Relaxed structures from a DFT study of benzotriazole adsorbed on hydroxylated monoclinic HfO2(-111), with 2.3 terminal OH and 2.3 bridging OH per nm²

They can include metastable forms and reference structures, such as a clean host or a free molecule. Learned potentials proposed many of the starting structures, and made any amorphous part.

A slab (C6H17Hf36N3O78), relaxed in r2SCAN+rVV10 with the first 45 atoms held:
140
Lattice="11.8704 0 0 -4.9449 11.0328 0 0 0 32" pbc="T T F"
H 5.751 0.775 5.004
H 0.148 4.439 5
H 6.411 8.122 5.001
O 6.536 0.742 5.556
O 0.933 4.409 5.553
O 7.196 8.091 5.554
H 7.313 2.317 5.789
H 1.708 5.995 5.787
H -3.897 9.674 5.787
O 7.827 3.063 6.194
O 2.221 6.74 6.193
O -3.384 10.418 6.194
O 10.59 0.437 6.717
O 4.985 4.115 6.717
O -0.62 7.793 6.717
O 4.18 0.523 6.891
O -1.425 4.201 6.891
O 4.84 7.878 6.891
O 1.743 1.992 7.309
Hf 9.5 2.307 7.263
O 8.008 5.67 7.308
Hf 3.895 5.984 7.263
O 2.403 9.348 7.307
Hf -1.71 9.662 7.263
Hf 6.26 0.164 7.485
O 8.253 0.694 7.528
Hf 3.756 2.563 7.468
Hf 0.655 3.841 7.484
O 2.648 4.372 7.528
Hf -1.849 6.241 7.467
Hf 6.92 7.519 7.484
O -2.957 8.05 7.527
Hf 4.416 9.918 7.467
Hf 0.508 0.409 7.787
Hf 6.774 4.087 7.787
Hf 1.168 7.764 7.787
O 5.817 2.115 8.188
O 0.213 5.793 8.187
O 6.478 9.47 8.187
O -0.555 2.245 8.378
O 5.71 5.923 8.378
O 0.104 9.6 8.378
O 8.502 3.201 8.729
O 2.897 6.879 8.728
O -2.708 10.556 8.728
O 3.701 2.766 9.434
O -1.907 6.445 9.432
O 4.361 10.132 9.442
O 6.621 0.146 9.798
O 1.009 3.825 9.78
O 7.271 7.514 9.792
O 0.208 0.298 9.944
O 6.47 3.976 9.939
O 0.864 7.655 9.938
Hf 5.5 1.975 10.298
Hf -0.113 5.651 10.292
Hf 6.133 9.345 10.317
Hf -0.266 2.277 10.547
Hf 5.997 5.959 10.542
Hf 0.396 9.635 10.543
O 4.224 0.415 10.609
O -1.381 4.091 10.61
O 4.879 7.767 10.607
O 9.634 1.678 10.694
O 4.022 5.36 10.679
O -1.592 9.038 10.676
Hf -2.695 10.856 10.746
Hf 8.512 3.492 10.752
Hf 2.903 7.171 10.752
Hf 8.381 0.106 11.022
Hf 2.757 3.797 10.98
Hf -2.851 7.47 10.977
O 8.031 5.475 11.346
O 1.774 1.798 11.353
O 2.428 9.146 11.362
O 7.245 1.947 11.509
O 1.625 5.624 11.499
O -3.978 9.307 11.53
O 4.55 3.011 11.841
O -1.059 6.681 11.843
O 5.206 10.324 11.896
O -0.262 2.565 12.572
O 5.998 6.251 12.575
O 0.369 9.886 12.572
O 8.798 3.555 12.915
O 3.191 7.182 12.909
O -2.396 10.89 12.908
O 2.432 3.667 13.083
O -3.185 7.337 13.082
O 3.077 11.003 13.121
Hf 1.47 1.69 13.509
Hf 7.737 5.36 13.5
Hf 2.123 9.032 13.51
O 5.582 1.398 13.711
O -0.01 5.079 13.744
Hf -3.612 9.297 13.747
Hf 7.585 1.936 13.808
Hf 4.491 3.214 13.804
Hf 1.983 5.606 13.803
Hf -1.11 6.889 13.803
O 6.274 8.76 13.886
Hf 5.134 10.58 13.934
O 0.262 0.1 13.984
Hf -1.265 3.476 14.029
O 6.498 3.782 13.99
Hf 4.994 7.142 14.041
O 0.896 7.451 14.013
Hf -0.593 10.835 14.029
O 9.659 1.605 14.346
O 4.061 5.253 14.418
O -1.56 8.928 14.399
O 3.259 1.669 14.579
O -2.345 5.355 14.577
O 3.889 8.959 14.564
O 0.409 2.714 15.101
O 6.677 6.359 15.116
O 1.068 10.084 15.097
H 0.925 3.462 15.502
H 7.218 7.074 15.511
H 1.583 10.855 15.473
O 7.292 1.344 15.706
O 1.703 5.013 15.734
O -3.78 8.713 15.775
H -2.901 8.669 16.164
H 8.074 1.156 16.259
H 2.503 4.966 16.264
N 5.386 10.668 16.337
H 7.04 9.404 16.569
N 9.528 0.309 17.105
N 6.252 9.957 17.064
C 9.874 0.041 18.396
C 6.017 10.18 18.378
H 7.449 9.024 19.535
C 9.337 0.501 19.602
H 8.5 1.186 19.614
C 6.614 9.713 19.551
C 6.074 10.176 20.732
C 9.926 0.038 20.759
H 9.545 0.364 21.719
H 6.497 9.844 21.672

A slab (C6H17Hf36N3O78), relaxed in r2SCAN+rVV10 with the first 45 atoms held:
140
Lattice="11.8704 0 0 -4.9449 11.0328 0 0 0 32" pbc="T T F"
H 5.751 0.775 5.004
H 0.148 4.439 5
H 6.411 8.122 5.001
O 6.536 0.742 5.556
O 0.933 4.409 5.553
O 7.196 8.091 5.554
H 7.313 2.317 5.789
H 1.708 5.995 5.787
H -3.897 9.674 5.787
O 7.827 3.063 6.194
O 2.221 6.74 6.193
O -3.384 10.418 6.194
O 10.59 0.437 6.717
O 4.985 4.115 6.717
O -0.62 7.793 6.717
O 4.18 0.523 6.891
O -1.425 4.201 6.891
O 4.84 7.878 6.891
O 1.743 1.992 7.309
Hf 9.5 2.307 7.263
O 8.008 5.67 7.308
Hf 3.895 5.984 7.263
O 2.403 9.348 7.307
Hf -1.71 9.662 7.263
Hf 6.26 0.164 7.485
O 8.253 0.694 7.528
Hf 3.756 2.563 7.468
Hf 0.655 3.841 7.484
O 2.648 4.372 7.528
Hf -1.849 6.241 7.467
Hf 6.92 7.519 7.484
O -2.957 8.05 7.527
Hf 4.416 9.918 7.467
Hf 0.508 0.409 7.787
Hf 6.774 4.087 7.787
Hf 1.168 7.764 7.787
O 5.817 2.115 8.188
O 0.213 5.793 8.187
O 6.478 9.47 8.187
O -0.555 2.245 8.378
O 5.71 5.923 8.378
O 0.104 9.6 8.378
O 8.502 3.201 8.729
O 2.897 6.879 8.728
O -2.708 10.556 8.728
O 3.697 2.767 9.433
O -1.904 6.455 9.442
O 4.362 10.121 9.433
O 6.614 0.147 9.78
O 1.006 3.836 9.793
O 7.282 7.501 9.799
O 0.205 0.298 9.939
O 6.469 3.978 9.938
O 0.868 7.653 9.944
Hf 5.492 1.974 10.293
Hf -0.132 5.668 10.318
Hf 6.16 9.33 10.297
Hf -0.269 2.282 10.542
Hf 6.001 5.957 10.544
Hf 0.394 9.632 10.547
O 4.223 0.413 10.61
O -1.387 4.089 10.608
O 4.885 7.77 10.609
O 9.627 1.682 10.679
O 4.013 5.361 10.675
Hf 2.91 7.178 10.746
O -1.577 9.034 10.694
Hf 8.508 3.494 10.752
Hf -2.698 10.847 10.751
Hf 8.362 0.119 10.98
Hf 2.754 3.793 10.977
Hf -2.829 7.461 11.022
O 1.765 1.797 11.346
O 8.032 5.468 11.363
O 2.434 9.153 11.353
O 7.23 1.946 11.499
O 1.627 5.63 11.53
O -3.965 9.302 11.509
O 4.546 3.004 11.843
O 5.21 10.366 11.841
O -1.059 6.646 11.896
O -0.267 2.573 12.575
O 5.974 6.207 12.572
O 0.398 9.92 12.572
O 8.796 3.504 12.909
O 3.208 7.212 12.908
O -2.413 10.91 12.915
O 2.419 3.659 13.082
O -3.189 7.326 13.121
O 3.092 11.022 13.083
Hf 1.471 1.682 13.5
Hf 7.727 5.354 13.51
Hf 2.129 9.046 13.509
O 5.595 1.401 13.744
Hf 1.993 5.619 13.747
O 6.241 8.753 13.71
Hf 7.587 1.928 13.803
Hf 4.495 3.211 13.803
Hf -3.626 9.291 13.807
Hf 5.151 10.569 13.804
O 0.009 5.083 13.886
Hf -1.131 6.902 13.934
O 0.232 0.104 13.99
Hf -1.272 3.464 14.041
O 6.501 3.773 14.014
Hf 5.012 7.158 14.029
O 0.922 7.455 13.984
Hf -0.605 10.831 14.029
O -1.552 8.96 14.346
O 9.666 1.575 14.418
O 4.044 5.25 14.4
O 3.26 1.677 14.577
O 9.493 5.281 14.564
O 3.919 9.024 14.579
O 0.411 2.681 15.116
O 6.673 6.407 15.098
O 1.069 10.069 15.101
H 0.953 3.396 15.512
H 7.188 7.178 15.472
H 1.585 10.818 15.502
O 7.308 1.335 15.734
O 7.952 8.699 15.706
O 1.823 5.038 15.777
H 2.702 4.994 16.166
H 8.108 1.288 16.264
N -0.882 6.989 16.338
H -3.137 8.511 16.258
H 0.771 5.724 16.572
N -0.019 6.275 17.066
N -1.685 7.665 17.105
C -0.256 6.499 18.38
C -1.342 7.395 18.396
H 1.172 5.342 19.54
C 0.339 6.032 19.554
C -1.879 7.857 19.601
H -2.716 8.544 19.611
C -0.202 6.499 20.734
C -1.293 7.396 20.759
H 0.221 6.168 21.675
H -1.673 7.724 21.718

A slab (C6H17Hf36N3O78), relaxed in r2SCAN+rVV10 with the first 45 atoms held:
140
Lattice="11.8704 0 0 -4.9449 11.0328 0 0 0 32" pbc="T T F"
H 5.751 0.775 5.004
H 0.148 4.439 5
H 6.411 8.122 5.001
O 6.536 0.742 5.556
O 0.933 4.409 5.553
O 7.196 8.091 5.554
H 7.313 2.317 5.789
H 1.708 5.995 5.787
H -3.897 9.674 5.787
O 7.827 3.063 6.194
O 2.221 6.74 6.193
O -3.384 10.418 6.194
O 10.59 0.437 6.717
O 4.985 4.115 6.717
O -0.62 7.793 6.717
O 4.18 0.523 6.891
O -1.425 4.201 6.891
O 4.84 7.878 6.891
O 1.743 1.992 7.309
Hf 9.5 2.307 7.263
O 8.008 5.67 7.308
Hf 3.895 5.984 7.263
O 2.403 9.348 7.307
Hf -1.71 9.662 7.263
Hf 6.26 0.164 7.485
O 8.253 0.694 7.528
Hf 3.756 2.563 7.468
Hf 0.655 3.841 7.484
O 2.648 4.372 7.528
Hf -1.849 6.241 7.467
Hf 6.92 7.519 7.484
O -2.957 8.05 7.527
Hf 4.416 9.918 7.467
Hf 0.508 0.409 7.787
Hf 6.774 4.087 7.787
Hf 1.168 7.764 7.787
O 5.817 2.115 8.188
O 0.213 5.793 8.187
O 6.478 9.47 8.187
O -0.555 2.245 8.378
O 5.71 5.923 8.378
O 0.104 9.6 8.378
O 8.502 3.201 8.729
O 2.897 6.879 8.728
O -2.708 10.556 8.728
O 3.697 2.773 9.438
O -1.902 6.445 9.434
O 4.358 10.123 9.434
O 6.611 0.149 9.792
O 1.016 3.827 9.795
O 7.273 7.503 9.783
O 0.206 0.299 9.94
O 6.471 3.98 9.939
O 0.866 7.654 9.941
Hf 5.477 1.988 10.315
Hf -0.108 5.652 10.298
Hf 6.15 9.332 10.294
Hf -0.262 2.281 10.543
Hf 5.996 5.955 10.542
Hf 0.392 9.637 10.549
O 4.22 0.41 10.613
O -1.379 4.092 10.61
O 4.881 7.771 10.614
O 9.629 1.681 10.676
Hf 8.514 3.491 10.745
O 4.023 5.364 10.69
Hf 2.902 7.175 10.75
O -1.586 9.034 10.676
Hf -2.7 10.847 10.754
Hf 8.358 0.121 10.983
Hf 2.775 3.788 11.012
Hf -2.847 7.474 10.979
O 8.041 5.471 11.345
O 1.769 1.791 11.363
O 2.425 9.154 11.357
O 7.24 1.953 11.504
O 1.634 5.628 11.518
O -3.981 9.298 11.506
O 5.208 10.357 11.85
O 4.543 2.987 11.869
O -1.055 6.68 11.852
O -0.281 2.548 12.573
O 6.009 6.246 12.57
O 0.375 9.901 12.585
O 8.816 3.533 12.913
O 3.189 7.221 12.917
O -2.414 10.854 12.912
O 2.427 3.662 13.116
O -3.178 7.335 13.082
O 3.08 11.022 13.084
Hf 1.46 1.668 13.506
Hf 7.75 5.356 13.477
Hf 2.121 9.051 13.511
O 5.596 1.398 13.776
Hf 7.582 1.939 13.794
O -0.012 5.078 13.764
Hf 1.982 5.614 13.809
Hf -1.112 6.893 13.815
O 6.257 8.747 13.761
Hf -3.621 9.275 13.803
Hf 5.151 10.573 13.809
Hf 4.467 3.207 13.903
O 0.24 0.086 14.014
Hf -1.256 3.468 14.038
O 6.515 3.796 13.951
Hf 4.987 7.163 14.006
O 0.9 7.459 14.012
Hf -0.609 10.832 14.055
O 9.671 1.57 14.393
O 4.063 5.292 14.399
O -1.552 8.922 14.424
O 3.229 1.617 14.543
O -2.352 5.344 14.582
O 3.918 9.031 14.572
O 0.413 2.708 15.101
O 6.649 6.354 15.14
O 1.081 10.078 15.111
H 0.938 3.452 15.498
H 7.178 7.117 15.514
H 1.589 10.823 15.517
O 7.36 1.396 15.744
O 1.721 5 15.736
O 7.965 8.626 15.728
H 8.191 1.323 16.221
N 4.947 3.2 16.231
H 6.054 4.946 16.159
H -3.097 8.59 16.247
H 2.523 4.925 16.259
N 5.75 4.151 16.744
N 4.745 2.254 17.091
C 6.109 3.801 17.997
C 5.447 2.576 18.214
H 7.429 5.335 18.793
C 6.922 4.394 18.965
C 5.584 1.893 19.427
H 5.08 0.951 19.593
C 7.046 3.704 20.153
C 6.389 2.474 20.383
H 7.67 4.114 20.938
H 6.531 1.98 21.335

A slab (C6H17Hf36N3O78), relaxed in r2SCAN+rVV10 with the first 45 atoms held:
140
Lattice="11.8704 0 0 -4.9449 11.0328 0 0 0 32" pbc="T T F"
H 5.751 0.775 5.004
H 0.148 4.439 5
H 6.411 8.122 5.001
O 6.536 0.742 5.556
O 0.933 4.409 5.553
O 7.196 8.091 5.554
H 7.313 2.317 5.789
H 1.708 5.995 5.787
H -3.897 9.674 5.787
O 7.827 3.063 6.194
O 2.221 6.74 6.193
O -3.384 10.418 6.194
O 10.59 0.437 6.717
O 4.985 4.115 6.717
O -0.62 7.793 6.717
O 4.18 0.523 6.891
O -1.425 4.201 6.891
O 4.84 7.878 6.891
O 1.743 1.992 7.309
Hf 9.5 2.307 7.263
O 8.008 5.67 7.308
Hf 3.895 5.984 7.263
O 2.403 9.348 7.307
Hf -1.71 9.662 7.263
Hf 6.26 0.164 7.485
O 8.253 0.694 7.528
Hf 3.756 2.563 7.468
Hf 0.655 3.841 7.484
O 2.648 4.372 7.528
Hf -1.849 6.241 7.467
Hf 6.92 7.519 7.484
O -2.957 8.05 7.527
Hf 4.416 9.918 7.467
Hf 0.508 0.409 7.787
Hf 6.774 4.087 7.787
Hf 1.168 7.764 7.787
O 5.817 2.115 8.188
O 0.213 5.793 8.187
O 6.478 9.47 8.187
O -0.555 2.245 8.378
O 5.71 5.923 8.378
O 0.104 9.6 8.378
O 8.502 3.201 8.729
O 2.897 6.879 8.728
O -2.708 10.556 8.728
O 3.697 2.761 9.434
O -1.903 6.446 9.438
O 4.358 10.125 9.434
O 6.613 0.144 9.785
O 1.008 3.831 9.789
O 7.275 7.503 9.79
O 0.204 0.301 9.938
O 6.47 3.978 9.937
O 0.867 7.652 9.941
Hf 5.494 1.974 10.295
Hf -0.117 5.656 10.3
Hf 6.151 9.335 10.296
Hf 5.997 5.955 10.542
Hf 0.394 9.63 10.55
O 4.229 0.41 10.624
Hf -0.269 2.28 10.556
O -1.382 4.092 10.616
O 4.882 7.77 10.611
O 9.63 1.682 10.683
O 4.015 5.361 10.674
O -1.582 9.033 10.678
Hf -2.697 10.849 10.748
Hf 8.512 3.493 10.754
Hf 2.906 7.175 10.751
Hf 8.361 0.12 10.988
Hf 2.756 3.794 10.982
Hf -2.846 7.473 10.991
O 1.769 1.792 11.35
O 8.035 5.469 11.355
O 2.431 9.15 11.358
O 7.24 1.949 11.495
O 1.626 5.627 11.522
O -3.972 9.311 11.497
O 4.553 3.011 11.838
O 5.208 10.364 11.845
O -1.047 6.675 11.868
O -0.268 2.569 12.59
O 5.982 6.219 12.568
O 0.378 9.867 12.584
O 8.806 3.517 12.929
O 3.196 7.205 12.918
O -2.401 10.879 12.917
O 2.43 3.653 13.078
O -3.185 7.347 13.078
O 3.083 11.01 13.088
Hf 1.476 1.675 13.501
Hf 7.724 5.359 13.502
Hf 2.132 9.034 13.519
O 5.596 1.381 13.706
O 6.251 8.75 13.721
Hf 7.593 1.921 13.818
Hf 4.502 3.203 13.8
O -0.002 5.072 13.836
Hf 1.995 5.6 13.789
Hf -1.113 6.898 13.837
Hf -3.623 9.286 13.793
Hf 5.151 10.568 13.81
O 0.241 0.097 13.989
O 6.505 3.769 13.994
Hf 5.008 7.152 14.031
O 0.918 7.441 14.041
Hf -0.596 10.823 14.036
Hf -1.277 3.47 14.068
O 9.683 1.56 14.39
O 4.068 5.246 14.388
O -1.552 8.927 14.412
O -2.365 5.358 14.53
O 3.272 1.659 14.57
O 3.924 9.014 14.578
O 0.472 2.688 15.11
O 6.679 6.399 15.095
O 1.079 10.072 15.11
H 1.034 3.449 15.432
H 7.192 7.159 15.482
H 1.598 10.816 15.517
O 7.286 1.347 15.723
O 1.807 4.917 15.73
O 7.934 8.71 15.715
H 2.662 4.833 16.163
H -3.15 8.6 16.258
H 7.994 1.525 16.354
H -0.603 3.224 16.77
N -1.415 3.826 16.892
H 0.452 6.053 16.853
N 9.235 3.227 17.149
C -0.555 6.196 17.225
C -1.463 5.139 17.282
N 8.425 4.105 17.607
C 9.088 5.307 17.723
C -1.022 7.42 17.68
H -0.354 8.274 17.653
C 8.634 6.543 18.183
C -2.332 7.588 18.169
H 7.613 6.669 18.519
H -2.639 8.564 18.528
